Relaxed point defects in Mg3AsN (Pnma)

Each is one defect in a periodic cell, named by the atoms that it adds and removes. Nearby atoms may have rearranged, and its site needn't be the most stable one. Unless it was free, the lattice is the bulk crystal's, which may come from another functional.

One N vacancy (As16Mg48N15), relaxed in r2SCAN:
79
Lattice="11.8859 0 0 -5.943 -8.4021 -5.9627 0 16.8042 0" pbc="T T T"
As -3.025 -6.332 -5.962
N 0 -4.202 -5.961
As -2.968 2.108 -5.959
As 2.969 2.108 -5.961
N 5.943 4.178 -5.959
As -3.026 6.333 -5.961
Mg 5.935 -6.246 -5.916
Mg 5.932 2.095 -5.893
Mg 0 -6.307 -5.655
Mg 0 2.095 -5.636
Mg -4.456 -4.15 -4.474
Mg 4.453 -4.137 -4.478
Mg -1.488 -3.966 -4.467
Mg 1.484 -3.965 -4.463
Mg -1.496 -0.234 -4.486
Mg 1.496 -0.234 -4.485
Mg 4.461 -0.059 -4.473
Mg 7.425 -0.044 -4.473
Mg 4.459 4.24 -4.463
Mg 7.422 4.226 -4.459
Mg -1.505 4.435 -4.486
Mg 1.5 4.435 -4.482
Mg -1.483 8.177 -4.47
Mg 1.481 8.177 -4.469
Mg 4.421 8.363 -4.432
Mg 7.464 8.374 -4.432
Mg -2.84 2.1 -3.174
Mg 2.849 2.1 -3.183
Mg -2.827 10.506 -3.165
Mg 2.836 10.507 -3.175
As 5.942 6.336 -3.073
As 5.943 10.474 -3.056
N -2.971 -4.201 -2.981
N 2.971 -4.201 -2.981
As 5.942 -2.108 -3.019
N -2.985 -0.002 -2.995
N 2.985 -0.003 -2.996
As 5.943 2.108 -3.002
N -2.971 4.201 -2.981
N 2.971 4.201 -2.981
As 0 6.294 -2.961
N -2.958 8.405 -2.967
N 2.958 8.405 -2.967
As 0 -2.072 -2.907
As 0.001 2.066 -2.89
As 0.001 10.51 -2.943
Mg 3.107 -2.104 -2.788
Mg 8.77 -2.104 -2.797
Mg 3.094 6.303 -2.78
Mg 8.783 6.302 -2.789
Mg -1.521 0.028 -1.531
Mg 1.521 0.039 -1.53
Mg 4.461 0.226 -1.493
Mg 7.426 0.226 -1.492
Mg 4.443 3.967 -1.481
Mg 7.448 3.967 -1.477
Mg -1.479 4.176 -1.504
Mg 1.483 4.162 -1.5
Mg -1.482 8.446 -1.49
Mg 1.482 8.461 -1.49
Mg 4.447 8.636 -1.477
Mg 7.439 8.636 -1.477
Mg 4.459 12.367 -1.5
Mg 7.431 12.368 -1.496
Mg 1.49 12.539 -1.485
Mg 10.399 12.552 -1.489
Mg 5.943 6.307 -0.327
Mg 5.943 14.709 -0.308
Mg 0.011 6.308 -0.07
N 5.943 0 0
As 8.969 2.07 -0.001
N 0 4.224 -0.004
As 2.974 6.294 -0.001
As 8.911 6.294 -0.004
N 0 8.402 0
N 5.943 8.402 0
N 5.943 12.604 -0.001
Mg 0.008 14.648 -0.046
As 8.968 14.734 -0.001
